Relaxed structures: Ba2LaNbO6

In Ba2LaNbO6, one Nb atom in 4 was replaced by Ti or Mo. All runs used one cell of 40 atoms, in which the atoms and the lattice relaxed.

Ba2LaNbO6 (R-3), relaxed in r2SCAN (VASP):
{"group": "R-3", "cell": {"a": 6.155, "c": 14.786}, "sites": [["Ba", "6c", 0, 0, 0.2525], ["La", "3a", 0, 0, 0], ["Nb", "3b", 0, 0, 0.5], ["O", "18f", 0.0336, 0.5775, 0.2446]]}

Ti substituting for Nb in Ba2LaNbO6 (R-3), 1 in 4, spin-polarized, relaxed in r2SCAN (VASP):
{"group": "R-3", "cell": {"a": 12.259, "c": 14.775}, "sites": [["Ba", "6c", 0, 0, 0.2517], ["Ba", "18f", 0.006, 0.5041, 0.2516], ["La", "3a", 0, 0, 0], ["La", "9e", 0, 0.5, 0], ["Nb", "9d", 0, 0.5, 0.5], ["O", "18f", 0.0113, 0.7845, 0.7607], ["O", "18f", 0.0228, 0.2897, 0.7491], ["O", "18f", 0.055, 0.1827, 0.9096], ["O", "18f", 0.0585, 0.9061, 0.4239], ["Ti", "3b", 0, 0, 0.5]]}

Ti substituting for Nb in Ba2LaNbO6 (R-3), 1 in 4, spin-polarized, relaxed in PBEsol (VASP):
{"group": "R-3", "cell": {"a": 12.184, "c": 14.616}, "sites": [["Ba", "6c", 0, 0, 0.2531], ["Ba", "18f", 0.0063, 0.5042, 0.2523], ["La", "3a", 0, 0, 0], ["La", "9e", 0, 0.5, 0], ["Nb", "9d", 0, 0.5, 0.5], ["O", "18f", 0.0118, 0.7874, 0.7599], ["O", "18f", 0.0227, 0.2924, 0.7487], ["O", "18f", 0.0528, 0.1831, 0.9104], ["O", "18f", 0.0553, 0.9035, 0.4228], ["Ti", "3b", 0, 0, 0.5]]}

Mo substituting for Nb in Ba2LaNbO6 (R-3), 1 in 4, spin-polarized, relaxed in r2SCAN (VASP):
{"group": "R-3", "cell": {"a": 12.306, "c": 14.738}, "sites": [["Ba", "6c", 0, 0, 0.2537], ["Ba", "18f", 0.0019, 0.5013, 0.2524], ["La", "3a", 0, 0, 0], ["La", "9e", 0, 0.5, 0], ["Mo", "3b", 0, 0, 0.5], ["Nb", "9d", 0, 0.5, 0.5], ["O", "18f", 0.0153, 0.7879, 0.7568], ["O", "18f", 0.019, 0.2894, 0.7529], ["O", "18f", 0.0494, 0.8983, 0.4245], ["O", "18f", 0.059, 0.1834, 0.9108]]}

Mo substituting for Nb in Ba2LaNbO6 (R-3), 1 in 4, spin-polarized, relaxed in PBEsol (VASP):
{"group": "R-3", "cell": {"a": 12.219, "c": 14.607}, "sites": [["Ba", "6c", 0, 0, 0.2527], ["Ba", "18f", 0.0028, 0.5022, 0.2533], ["La", "3a", 0, 0, 0], ["La", "9e", 0, 0.5, 0], ["Mo", "3b", 0, 0, 0.5], ["Nb", "9d", 0, 0.5, 0.5], ["O", "18f", 0.014, 0.7891, 0.7576], ["O", "18f", 0.0207, 0.2921, 0.7507], ["O", "18f", 0.0492, 0.8993, 0.4232], ["O", "18f", 0.0553, 0.1832, 0.9111]]}
